Relaxed structures from a DFT study of Pd on Ta's site at the coherent twin boundary on (112) in Ta (Im-3m)

They can include metastable forms and reference structures, such as a clean host or a free molecule. Learned potentials proposed many of the starting structures, and made any amorphous part.

A guest at one site (PdTa155), relaxed in r2SCAN with the slip held:
156
Lattice="0 -9.348 0 8.5867 4.674 0 0 0 35.1495" pbc="T T T"
Ta 0.495 -7.011 0.665
Ta 3.356 -7.011 0.663
Ta 0.496 -2.337 0.668
Ta 3.357 -2.337 0.665
Ta 6.217 -2.337 0.666
Ta 6.22 2.337 0.668
Ta 2.407 -4.675 2.017
Ta 5.271 -4.674 2.016
Ta 8.134 -4.672 2.015
Ta 2.407 0.001 2.017
Ta 5.271 0 2.016
Ta 8.134 -0.002 2.015
Ta 1.446 -7.011 3.368
Ta 1.456 -2.337 3.365
Ta 4.314 -2.337 3.368
Ta 7.176 -2.337 3.374
Ta 4.319 2.337 3.352
Ta 7.18 2.337 3.367
Ta 0.495 -4.679 4.728
Ta 3.356 -4.68 4.726
Ta 6.219 -4.673 4.718
Ta 0.495 0.005 4.728
Ta 3.356 0.006 4.726
Ta 6.219 -0.001 4.718
Ta 2.422 -7.011 6.055
Ta 2.395 -2.337 6.062
Ta 5.263 -2.337 6.076
Ta 8.12 -2.337 6.068
Ta 5.238 2.337 6.06
Ta 8.127 2.337 6.079
Ta 1.434 -4.671 7.359
Ta 4.287 -4.688 7.385
Ta 7.156 -4.701 7.36
Ta 1.434 -0.003 7.359
Ta 4.287 0.014 7.385
Ta 7.156 0.027 7.36
Pd 0.595 -7.011 8.704
Ta 3.442 -7.011 8.791
Ta 0.594 -2.337 8.785
Ta 3.453 -2.337 8.764
Ta 6.329 -2.337 8.756
Ta 6.31 2.337 8.779
Ta 2.01 -4.689 10.112
Ta 4.874 -4.673 10.118
Ta 7.723 -4.674 10.105
Ta 2.01 0.015 10.112
Ta 4.874 -0.001 10.118
Ta 7.723 0 10.105
Ta 0.015 -7.011 11.472
Ta 2.879 -7.011 11.546
Ta 2.859 -2.337 11.502
Ta 5.748 -2.337 11.491
Ta 5.72 2.337 11.53
Ta 8.585 2.337 11.509
Ta 0.948 -4.684 12.794
Ta 3.818 -4.668 12.817
Ta 6.686 -4.665 12.821
Ta 0.948 0.01 12.794
Ta 3.818 -0.006 12.817
Ta 6.686 -0.009 12.821
Ta 1.917 -7.011 14.165
Ta 1.928 -2.337 14.16
Ta 4.791 -2.337 14.171
Ta 7.657 -2.337 14.167
Ta 4.79 2.337 14.184
Ta 7.651 2.337 14.168
Ta 0.023 -4.676 15.517
Ta 2.886 -4.672 15.518
Ta 5.749 -4.672 15.525
Ta 0.023 0.002 15.517
Ta 2.886 -0.002 15.518
Ta 5.749 -0.002 15.525
Ta 0.976 -7.011 16.866
Ta 3.841 -7.011 16.872
Ta 0.979 -2.337 16.865
Ta 3.836 -2.337 16.872
Ta 6.698 -2.337 16.875
Ta 6.704 2.337 16.867
Ta 1.929 -4.674 18.218
Ta 4.791 -4.672 18.226
Ta 7.653 -4.673 18.223
Ta 1.929 0 18.218
Ta 4.791 -0.002 18.226
Ta 7.653 -0.001 18.223
Ta 0.017 -7.011 19.572
Ta 2.879 -7.011 19.571
Ta 0.015 -2.337 19.571
Ta 2.877 -2.337 19.574
Ta 5.74 -2.337 19.575
Ta 5.741 2.337 19.573
Ta 0.97 -4.673 20.921
Ta 3.832 -4.675 20.924
Ta 6.695 -4.674 20.924
Ta 0.97 -0.001 20.921
Ta 3.832 0.001 20.924
Ta 6.695 0 20.924
Ta 1.93 -7.011 22.272
Ta 1.929 -2.337 22.274
Ta 4.791 -2.337 22.276
Ta 7.655 -2.337 22.275
Ta 4.791 2.337 22.275
Ta 7.653 2.337 22.276
Ta 0.033 -4.674 23.63
Ta 2.895 -4.674 23.63
Ta 5.757 -4.674 23.631
Ta 0.033 0 23.63
Ta 2.895 0 23.63
Ta 5.757 0 23.631
Ta 0.984 -7.011 24.939
Ta 3.846 -7.011 24.939
Ta 0.984 -2.337 24.938
Ta 3.846 -2.337 24.938
Ta 6.708 -2.337 24.939
Ta 6.709 2.337 24.939
Ta 1.839 -4.675 26.342
Ta 4.701 -4.674 26.343
Ta 7.564 -4.674 26.342
Ta 1.839 0.001 26.342
Ta 4.701 0 26.343
Ta 7.564 0 26.342
Ta 0.405 -7.011 27.692
Ta 3.268 -7.011 27.692
Ta 0.406 -2.337 27.692
Ta 3.268 -2.337 27.693
Ta 6.13 -2.337 27.692
Ta 6.129 2.337 27.692
Ta 2.411 -4.674 29.096
Ta 5.273 -4.674 29.097
Ta 8.136 -4.674 29.097
Ta 2.411 0 29.096
Ta 5.273 0 29.097
Ta 8.136 0 29.097
Ta 1.46 -7.011 30.405
Ta 1.46 -2.337 30.405
Ta 4.324 -2.337 30.405
Ta 7.186 -2.337 30.404
Ta 4.323 2.337 30.404
Ta 7.185 2.337 30.404
Ta 0.496 -4.674 31.761
Ta 3.358 -4.674 31.76
Ta 6.221 -4.674 31.761
Ta 0.496 0 31.761
Ta 3.358 0 31.76
Ta 6.221 0 31.761
Ta 2.401 -7.011 33.112
Ta 2.4 -2.337 33.112
Ta 5.262 -2.337 33.113
Ta 8.125 -2.337 33.111
Ta 5.263 2.337 33.112
Ta 8.124 2.337 33.112
Ta 1.444 -4.674 34.463
Ta 4.307 -4.673 34.461
Ta 7.168 -4.674 34.462
Ta 1.444 0 34.463
Ta 4.307 -0.001 34.461
Ta 7.168 0 34.462

A guest at one site (PdTa155), relaxed in r2SCAN with the slip held:
156
Lattice="0 -9.348 0 8.5867 4.674 0 0 0 35.1495" pbc="T T T"
Ta 0.495 -7.009 0.657
Ta 3.356 -7.01 0.663
Ta 0.495 -2.339 0.657
Ta 3.356 -2.338 0.663
Ta 6.22 -2.335 0.665
Ta 6.22 2.335 0.665
Ta 2.41 -4.674 2.009
Ta 5.264 -4.674 2.017
Ta 8.127 -4.674 2.005
Ta 2.4 0 2.02
Ta 5.274 0 2.002
Ta 8.134 0 2.018
Ta 1.45 -7.01 3.366
Ta 1.45 -2.338 3.366
Ta 4.311 -2.331 3.374
Ta 7.182 -2.344 3.372
Ta 4.311 2.331 3.374
Ta 7.182 2.344 3.372
Ta 0.5 -4.674 4.719
Ta 3.365 -4.674 4.712
Ta 6.24 -4.674 4.725
Ta 0.496 0 4.666
Ta 3.362 0 4.689
Ta 6.191 0 4.706
Ta 2.401 -6.996 6.046
Ta 2.401 -2.352 6.046
Ta 8.115 -2.327 6.044
Ta 8.115 2.327 6.044
Ta 5.256 -2.34 6.072
Ta 5.256 2.34 6.072
Pd 1.462 0 7.313
Ta 1.441 -4.674 7.37
Ta 4.304 -4.674 7.365
Ta 7.187 -4.674 7.382
Ta 4.303 0 7.368
Ta 7.169 0 7.361
Ta 0.579 -7.004 8.748
Ta 0.579 -2.344 8.748
Ta 3.447 -7.007 8.778
Ta 3.447 -2.341 8.778
Ta 6.318 -2.34 8.764
Ta 6.318 2.34 8.764
Ta 2.017 -4.674 10.111
Ta 4.876 -4.674 10.123
Ta 1.992 0 10.105
Ta 4.878 0 10.089
Ta 7.766 0 10.101
Ta 7.696 -4.674 10.151
Ta 0.007 -7.016 11.5
Ta 2.863 -7.029 11.507
Ta 0.007 -2.332 11.5
Ta 2.863 -2.319 11.507
Ta 5.726 -2.336 11.515
Ta 5.726 2.336 11.515
Ta 0.954 -4.674 12.816
Ta 3.815 -4.674 12.823
Ta 6.676 -4.674 12.831
Ta 0.966 0 12.807
Ta 3.831 0 12.805
Ta 6.691 0 12.821
Ta 1.929 -7.012 14.171
Ta 1.929 -2.336 14.171
Ta 4.789 -2.336 14.176
Ta 7.654 -2.335 14.172
Ta 4.789 2.336 14.176
Ta 7.654 2.335 14.172
Ta 0.022 -4.674 15.526
Ta 2.886 -4.674 15.529
Ta 5.75 -4.674 15.526
Ta 0.027 0 15.52
Ta 2.887 0 15.525
Ta 5.747 0 15.527
Ta 0.979 -7.012 16.872
Ta 3.84 -7.012 16.877
Ta 0.979 -2.336 16.872
Ta 3.84 -2.336 16.877
Ta 6.703 -2.337 16.877
Ta 6.703 2.337 16.877
Ta 1.929 -4.674 18.222
Ta 4.792 -4.674 18.225
Ta 7.653 -4.674 18.226
Ta 1.929 0 18.224
Ta 4.791 0 18.228
Ta 7.653 0 18.228
Ta 0.015 -7.011 19.576
Ta 2.878 -7.011 19.576
Ta 0.015 -2.337 19.576
Ta 2.878 -2.337 19.576
Ta 5.741 -2.337 19.577
Ta 5.741 2.337 19.577
Ta 0.97 -4.674 20.925
Ta 3.832 -4.674 20.927
Ta 6.694 -4.674 20.927
Ta 0.97 0 20.926
Ta 3.832 0 20.928
Ta 6.695 0 20.928
Ta 1.929 -7.011 22.277
Ta 1.929 -2.337 22.277
Ta 4.791 -2.337 22.278
Ta 7.653 -2.337 22.278
Ta 4.791 2.337 22.278
Ta 7.653 2.337 22.278
Ta 0.031 -4.674 23.632
Ta 2.893 -4.674 23.632
Ta 5.756 -4.674 23.633
Ta 0.032 0 23.633
Ta 2.894 0 23.632
Ta 5.756 0 23.633
Ta 0.982 -7.011 24.94
Ta 3.845 -7.011 24.941
Ta 0.982 -2.337 24.94
Ta 3.845 -2.337 24.941
Ta 6.707 -2.337 24.941
Ta 6.707 2.337 24.941
Ta 1.837 -4.674 26.345
Ta 4.699 -4.674 26.345
Ta 7.562 -4.674 26.345
Ta 1.836 0 26.343
Ta 4.699 0 26.346
Ta 7.56 0 26.344
Ta 0.405 -7.011 27.694
Ta 3.267 -7.011 27.693
Ta 0.405 -2.337 27.694
Ta 3.267 -2.337 27.693
Ta 6.129 -2.337 27.694
Ta 6.129 2.337 27.694
Ta 2.41 -4.674 29.097
Ta 5.274 -4.674 29.098
Ta 8.134 -4.674 29.097
Ta 2.41 0 29.096
Ta 5.273 0 29.097
Ta 8.135 0 29.096
Ta 1.46 -7.01 30.405
Ta 1.46 -2.338 30.405
Ta 4.322 -2.336 30.406
Ta 7.184 -2.337 30.406
Ta 4.322 2.336 30.406
Ta 7.184 2.337 30.406
Ta 0.494 -4.674 31.76
Ta 3.358 -4.674 31.76
Ta 6.22 -4.674 31.763
Ta 0.496 0 31.757
Ta 3.358 0 31.762
Ta 6.219 0 31.76
Ta 2.396 -7.011 33.109
Ta 2.396 -2.337 33.109
Ta 5.259 -2.337 33.11
Ta 8.121 -2.338 33.11
Ta 5.259 2.337 33.11
Ta 8.121 2.338 33.11
Ta 1.446 -4.674 34.462
Ta 4.306 -4.674 34.462
Ta 7.166 -4.674 34.464
Ta 1.444 0 34.461
Ta 4.306 0 34.465
Ta 7.166 0 34.466

A guest at one site (PdTa155), relaxed in r2SCAN with the slip held:
156
Lattice="0 -9.348 0 8.5867 4.674 0 0 0 35.1495" pbc="T T T"
Ta 0.497 -7.011 0.669
Ta 3.353 -7.011 0.671
Ta 0.497 -2.337 0.668
Ta 3.36 -2.337 0.667
Ta 6.218 -2.337 0.671
Ta 6.223 2.337 0.651
Ta 2.405 -4.676 2.026
Ta 5.265 -4.682 2.024
Ta 8.133 -4.668 2.017
Ta 2.405 0.002 2.026
Ta 5.265 0.008 2.024
Ta 8.133 -0.006 2.017
Ta 4.319 2.337 3.341
Ta 7.148 2.337 3.348
Ta 1.452 -7.011 3.352
Ta 1.447 -2.337 3.373
Ta 4.312 -2.337 3.364
Ta 7.19 -2.337 3.374
Ta 0.48 -4.661 4.694
Ta 3.362 -4.665 4.704
Ta 6.215 -4.675 4.715
Ta 0.48 -0.013 4.694
Ta 3.362 -0.009 4.704
Ta 6.215 0.001 4.715
Pd 2.397 -7.011 6.046
Ta 2.394 -2.337 6.057
Ta 5.253 -2.337 6.058
Ta 8.109 -2.337 6.054
Ta 5.258 2.337 6.053
Ta 8.115 2.337 6.054
Ta 1.432 -4.658 7.35
Ta 4.302 -4.675 7.374
Ta 7.167 -4.674 7.36
Ta 1.432 -0.016 7.35
Ta 4.302 0.001 7.374
Ta 7.167 0 7.36
Ta 6.282 2.337 8.748
Ta 0.579 -7.011 8.768
Ta 3.434 -7.011 8.772
Ta 0.577 -2.337 8.763
Ta 3.446 -2.337 8.751
Ta 6.343 -2.337 8.765
Ta 2.023 -4.684 10.093
Ta 4.882 -4.67 10.095
Ta 7.747 -4.68 10.106
Ta 2.023 0.01 10.093
Ta 4.882 -0.004 10.095
Ta 7.747 0.006 10.106
Ta 0.015 -7.011 11.504
Ta 2.877 -7.011 11.511
Ta 0.012 -2.337 11.516
Ta 2.872 -2.337 11.504
Ta 5.736 -2.337 11.509
Ta 5.737 2.337 11.507
Ta 0.966 -4.674 12.818
Ta 3.829 -4.673 12.816
Ta 6.689 -4.673 12.82
Ta 0.966 0 12.818
Ta 3.829 -0.001 12.816
Ta 6.689 -0.001 12.82
Ta 1.931 -7.011 14.168
Ta 1.93 -2.337 14.172
Ta 4.792 -2.337 14.173
Ta 7.655 -2.337 14.174
Ta 4.792 2.337 14.173
Ta 7.652 2.337 14.172
Ta 0.022 -4.674 15.525
Ta 2.885 -4.673 15.523
Ta 5.747 -4.673 15.524
Ta 0.022 0 15.525
Ta 2.885 -0.001 15.523
Ta 5.747 -0.001 15.524
Ta 0.976 -7.011 16.873
Ta 3.838 -7.011 16.873
Ta 0.977 -2.337 16.874
Ta 3.839 -2.337 16.873
Ta 6.702 -2.337 16.874
Ta 6.7 2.337 16.874
Ta 1.924 -4.674 18.225
Ta 4.787 -4.674 18.224
Ta 7.649 -4.674 18.225
Ta 1.924 0 18.225
Ta 4.787 0 18.224
Ta 7.649 0 18.225
Ta 0.01 -7.011 19.575
Ta 2.872 -7.011 19.577
Ta 0.011 -2.337 19.577
Ta 2.873 -2.337 19.576
Ta 5.734 -2.337 19.576
Ta 5.735 2.337 19.577
Ta 0.965 -4.674 20.927
Ta 3.827 -4.674 20.927
Ta 6.69 -4.674 20.927
Ta 0.965 0 20.927
Ta 3.827 0 20.927
Ta 6.69 0 20.927
Ta 1.924 -7.011 22.278
Ta 1.924 -2.337 22.277
Ta 4.787 -2.337 22.277
Ta 7.649 -2.337 22.278
Ta 4.786 2.337 22.278
Ta 7.648 2.337 22.277
Ta 0.027 -4.674 23.633
Ta 2.89 -4.674 23.633
Ta 5.752 -4.674 23.633
Ta 0.027 0 23.633
Ta 2.89 0 23.633
Ta 5.752 0 23.633
Ta 0.979 -7.011 24.941
Ta 3.841 -7.011 24.942
Ta 0.98 -2.337 24.942
Ta 3.842 -2.337 24.941
Ta 6.704 -2.337 24.941
Ta 6.704 2.337 24.942
Ta 1.836 -4.674 26.345
Ta 4.698 -4.674 26.346
Ta 7.561 -4.674 26.346
Ta 1.836 0 26.345
Ta 4.698 0 26.346
Ta 7.561 0 26.346
Ta 0.407 -7.011 27.695
Ta 3.269 -7.011 27.697
Ta 0.407 -2.337 27.695
Ta 3.269 -2.337 27.695
Ta 6.131 -2.337 27.695
Ta 6.132 2.337 27.695
Ta 2.415 -4.673 29.1
Ta 5.277 -4.675 29.099
Ta 8.14 -4.674 29.099
Ta 2.415 -0.001 29.1
Ta 5.277 0.001 29.099
Ta 8.14 0 29.099
Ta 1.465 -7.011 30.407
Ta 1.465 -2.337 30.408
Ta 4.328 -2.337 30.407
Ta 7.19 -2.337 30.408
Ta 4.328 2.337 30.408
Ta 7.19 2.337 30.407
Ta 0.5 -4.675 31.762
Ta 3.363 -4.674 31.763
Ta 6.224 -4.673 31.761
Ta 0.5 0.001 31.762
Ta 3.363 0 31.763
Ta 6.224 -0.001 31.761
Ta 2.402 -7.011 33.116
Ta 2.405 -2.337 33.116
Ta 5.265 -2.337 33.113
Ta 8.125 -2.337 33.113
Ta 5.264 2.337 33.112
Ta 8.127 2.337 33.115
Ta 1.446 -4.675 34.464
Ta 4.308 -4.673 34.464
Ta 7.172 -4.674 34.463
Ta 1.446 0.001 34.464
Ta 4.308 -0.001 34.464
Ta 7.172 0 34.463

A guest at one site (PdTa155), relaxed in r2SCAN with the slip held:
156
Lattice="0 -9.348 0 8.5867 4.674 0 0 0 35.1495" pbc="T T T"
Ta 0.479 -6.998 0.649
Ta 0.479 -2.35 0.649
Ta 3.359 -7.005 0.657
Ta 3.359 -2.343 0.657
Ta 6.212 -2.338 0.668
Ta 6.212 2.338 0.668
Ta 2.406 -4.674 2.005
Ta 5.266 -4.674 2.005
Ta 8.125 -4.674 2.006
Pd 2.405 0 2.002
Ta 5.278 0 1.999
Ta 8.136 0 2.004
Ta 7.187 -2.338 3.343
Ta 7.187 2.338 3.343
Ta 1.45 -7.006 3.351
Ta 1.45 -2.342 3.351
Ta 4.331 -2.349 3.359
Ta 4.331 2.349 3.359
Ta 0.5 -4.674 4.692
Ta 3.363 -4.674 4.687
Ta 6.247 -4.674 4.704
Ta 0.494 0 4.713
Ta 3.368 0 4.699
Ta 6.213 0 4.682
Ta 2.402 -7.016 6.032
Ta 2.402 -2.332 6.032
Ta 5.259 -2.334 6.039
Ta 8.126 -2.344 6.038
Ta 5.259 2.334 6.039
Ta 8.126 2.344 6.038
Ta 4.305 -4.674 7.349
Ta 1.452 0 7.343
Ta 7.173 0 7.349
Ta 1.443 -4.674 7.354
Ta 7.165 -4.674 7.365
Ta 4.307 0 7.352
Ta 0.587 -7.012 8.755
Ta 3.448 -7.013 8.757
Ta 0.587 -2.336 8.755
Ta 3.448 -2.335 8.757
Ta 6.31 -2.337 8.756
Ta 6.31 2.337 8.756
Ta 2.019 -4.674 10.109
Ta 4.881 -4.674 10.103
Ta 7.741 -4.674 10.109
Ta 2.015 0 10.101
Ta 4.882 0 10.11
Ta 7.743 0 10.102
Ta 0.01 -7.01 11.51
Ta 2.873 -7.013 11.51
Ta 0.01 -2.338 11.51
Ta 2.873 -2.335 11.51
Ta 5.735 -2.338 11.512
Ta 5.735 2.338 11.512
Ta 0.962 -4.674 12.819
Ta 3.824 -4.674 12.818
Ta 6.687 -4.674 12.821
Ta 0.963 0 12.818
Ta 3.825 0 12.82
Ta 6.687 0 12.817
Ta 1.927 -7.011 14.174
Ta 1.927 -2.337 14.174
Ta 4.789 -2.337 14.175
Ta 7.651 -2.337 14.175
Ta 4.789 2.337 14.175
Ta 7.651 2.337 14.175
Ta 0.022 -4.674 15.526
Ta 2.885 -4.674 15.526
Ta 5.747 -4.674 15.526
Ta 0.023 0 15.525
Ta 2.885 0 15.527
Ta 5.748 0 15.526
Ta 0.977 -7.011 16.876
Ta 3.84 -7.011 16.877
Ta 0.977 -2.337 16.876
Ta 3.84 -2.337 16.877
Ta 6.702 -2.337 16.877
Ta 6.702 2.337 16.877
Ta 1.926 -4.674 18.228
Ta 4.788 -4.674 18.228
Ta 7.651 -4.674 18.228
Ta 1.926 0 18.228
Ta 4.788 0 18.228
Ta 7.65 0 18.228
Ta 0.013 -7.011 19.58
Ta 2.875 -7.011 19.58
Ta 0.013 -2.337 19.58
Ta 2.875 -2.337 19.58
Ta 5.737 -2.337 19.58
Ta 5.737 2.337 19.58
Ta 0.968 -4.674 20.93
Ta 3.83 -4.674 20.93
Ta 6.692 -4.674 20.93
Ta 0.968 0 20.931
Ta 3.83 0 20.931
Ta 6.692 0 20.93
Ta 1.926 -7.011 22.282
Ta 1.926 -2.337 22.282
Ta 4.788 -2.337 22.281
Ta 7.651 -2.337 22.281
Ta 4.788 2.337 22.281
Ta 7.651 2.337 22.281
Ta 0.03 -4.674 23.637
Ta 2.891 -4.674 23.638
Ta 5.754 -4.674 23.636
Ta 0.029 0 23.638
Ta 2.892 0 23.637
Ta 5.754 0 23.636
Ta 0.98 -7.011 24.946
Ta 3.843 -7.011 24.946
Ta 0.98 -2.337 24.946
Ta 3.843 -2.337 24.946
Ta 6.705 -2.337 24.945
Ta 6.705 2.337 24.945
Ta 4.696 -4.674 26.35
Ta 4.698 0 26.349
Ta 7.559 0 26.349
Ta 1.834 -4.674 26.351
Ta 7.558 -4.674 26.352
Ta 1.836 0 26.35
Ta 0.404 -7.012 27.699
Ta 3.265 -7.011 27.7
Ta 0.404 -2.336 27.699
Ta 3.265 -2.337 27.7
Ta 6.127 -2.338 27.697
Ta 6.127 2.338 27.697
Ta 2.411 -4.674 29.107
Ta 5.273 -4.674 29.103
Ta 8.135 -4.674 29.107
Ta 2.41 0 29.106
Ta 5.271 0 29.103
Ta 8.135 0 29.106
Ta 1.46 -7.012 30.413
Ta 1.46 -2.336 30.413
Ta 4.321 -2.338 30.412
Ta 7.185 -2.337 30.411
Ta 4.321 2.338 30.412
Ta 7.185 2.337 30.411
Ta 0.495 -4.674 31.77
Ta 3.357 -4.674 31.769
Ta 6.215 -4.674 31.769
Ta 0.495 0 31.772
Ta 3.353 0 31.773
Ta 6.222 0 31.753
Ta 2.392 -7.014 33.13
Ta 2.392 -2.334 33.13
Ta 5.254 -2.329 33.125
Ta 8.122 -2.342 33.12
Ta 5.254 2.329 33.125
Ta 8.122 2.342 33.12
Ta 4.313 0 34.446
Ta 1.44 -4.674 34.474
Ta 4.302 -4.674 34.465
Ta 7.18 -4.674 34.473
Ta 1.441 0 34.458
Ta 7.139 0 34.454

A guest at one site (PdTa155), relaxed in r2SCAN with the slip held:
156
Lattice="0 -9.348 0 8.5867 4.674 0 0 0 35.1495" pbc="T T T"
Pd 0.495 -7.011 0.655
Ta 3.365 -7.011 0.654
Ta 0.495 -2.337 0.655
Ta 3.355 -2.337 0.654
Ta 6.212 -2.337 0.655
Ta 6.222 2.337 0.656
Ta 2.424 -4.659 2.007
Ta 5.278 -4.674 1.991
Ta 8.13 -4.681 2.003
Ta 2.424 -0.015 2.007
Ta 5.278 0 1.991
Ta 8.13 0.007 2.003
Ta 1.459 -2.337 3.336
Ta 4.306 2.337 3.337
Ta 7.184 2.337 3.345
Ta 1.457 -7.011 3.351
Ta 4.344 -2.337 3.354
Ta 7.173 -2.337 3.36
Ta 0.504 -4.678 4.679
Ta 3.36 -4.678 4.687
Ta 6.228 -4.666 4.684
Ta 0.504 0.004 4.679
Ta 3.36 0.004 4.687
Ta 6.228 -0.008 4.684
Ta 2.398 -7.011 6.041
Ta 2.395 -2.337 6.043
Ta 8.124 -2.337 6.038
Ta 5.261 2.337 6.044
Ta 8.119 2.337 6.045
Ta 5.255 -2.337 6.057
Ta 1.444 -4.674 7.354
Ta 4.306 -4.673 7.355
Ta 7.171 -4.673 7.353
Ta 1.444 0 7.354
Ta 4.306 -0.001 7.355
Ta 7.171 -0.001 7.353
Ta 0.587 -7.011 8.755
Ta 3.45 -7.011 8.758
Ta 0.584 -2.337 8.754
Ta 3.448 -2.337 8.755
Ta 6.312 -2.337 8.759
Ta 6.312 2.337 8.759
Ta 2.018 -4.675 10.109
Ta 4.879 -4.675 10.109
Ta 7.742 -4.674 10.107
Ta 2.018 0.001 10.109
Ta 4.879 0.001 10.109
Ta 7.742 0 10.107
Ta 0.012 -7.011 11.511
Ta 2.874 -7.011 11.512
Ta 0.011 -2.337 11.51
Ta 2.873 -2.337 11.512
Ta 5.736 -2.337 11.512
Ta 5.735 2.337 11.51
Ta 0.961 -4.675 12.82
Ta 3.823 -4.673 12.82
Ta 6.685 -4.674 12.82
Ta 0.961 0.001 12.82
Ta 3.823 -0.001 12.82
Ta 6.685 0 12.82
Ta 1.926 -7.011 14.176
Ta 1.926 -2.337 14.176
Ta 4.788 -2.337 14.177
Ta 7.651 -2.337 14.176
Ta 4.789 2.337 14.176
Ta 7.651 2.337 14.176
Ta 0.022 -4.674 15.527
Ta 2.884 -4.674 15.527
Ta 5.747 -4.674 15.527
Ta 0.022 0 15.527
Ta 2.884 0 15.527
Ta 5.747 0 15.527
Ta 0.978 -7.011 16.877
Ta 3.84 -7.011 16.878
Ta 0.977 -2.337 16.878
Ta 3.84 -2.337 16.878
Ta 6.702 -2.337 16.877
Ta 6.702 2.337 16.877
Ta 1.926 -4.674 18.229
Ta 4.789 -4.674 18.229
Ta 7.651 -4.674 18.229
Ta 1.926 0 18.229
Ta 4.789 0 18.229
Ta 7.651 0 18.229
Ta 0.013 -7.011 19.581
Ta 2.876 -7.011 19.581
Ta 0.014 -2.337 19.581
Ta 2.876 -2.337 19.582
Ta 5.738 -2.337 19.581
Ta 5.738 2.337 19.581
Ta 0.969 -4.674 20.932
Ta 3.831 -4.674 20.932
Ta 6.693 -4.674 20.931
Ta 0.969 0 20.932
Ta 3.831 0 20.932
Ta 6.693 0 20.931
Ta 1.926 -7.011 22.283
Ta 1.926 -2.337 22.283
Ta 4.789 -2.337 22.283
Ta 7.651 -2.337 22.283
Ta 4.789 2.337 22.282
Ta 7.651 2.337 22.283
Ta 0.03 -4.675 23.639
Ta 2.892 -4.674 23.638
Ta 5.755 -4.675 23.639
Ta 0.03 0.001 23.639
Ta 2.892 0 23.638
Ta 5.755 0.001 23.639
Ta 0.979 -7.011 24.948
Ta 3.842 -7.011 24.946
Ta 0.98 -2.337 24.949
Ta 3.842 -2.337 24.948
Ta 6.704 -2.337 24.947
Ta 6.705 2.337 24.947
Ta 4.698 -4.673 26.35
Ta 7.56 -4.673 26.35
Ta 4.698 -0.001 26.35
Ta 7.56 -0.001 26.35
Ta 1.836 -4.674 26.351
Ta 1.836 0 26.351
Ta 0.404 -7.011 27.703
Ta 3.265 -7.011 27.7
Ta 0.406 -2.337 27.704
Ta 3.266 -2.337 27.7
Ta 6.128 -2.337 27.701
Ta 6.129 2.337 27.703
Ta 2.407 -4.675 29.106
Ta 5.271 -4.675 29.104
Ta 8.133 -4.674 29.105
Ta 2.407 0.001 29.106
Ta 5.271 0.001 29.104
Ta 8.133 0 29.105
Ta 1.453 -7.011 30.42
Ta 1.458 -2.337 30.414
Ta 4.317 -2.337 30.415
Ta 7.18 -2.337 30.418
Ta 4.323 2.337 30.401
Ta 7.183 2.337 30.416
Ta 0.487 -4.678 31.779
Ta 3.35 -4.682 31.775
Ta 6.217 -4.67 31.772
Ta 0.487 0.004 31.779
Ta 3.35 0.008 31.775
Ta 6.217 -0.004 31.772
Ta 2.405 -7.011 33.099
Ta 2.394 -2.337 33.114
Ta 5.271 -2.337 33.122
Ta 8.12 -2.337 33.108
Ta 5.233 2.337 33.105
Ta 8.118 2.337 33.123
Ta 1.448 -4.667 34.456
Ta 4.3 -4.674 34.468
Ta 7.154 -4.689 34.452
Ta 1.448 -0.007 34.456
Ta 4.3 0 34.468
Ta 7.154 0.015 34.452
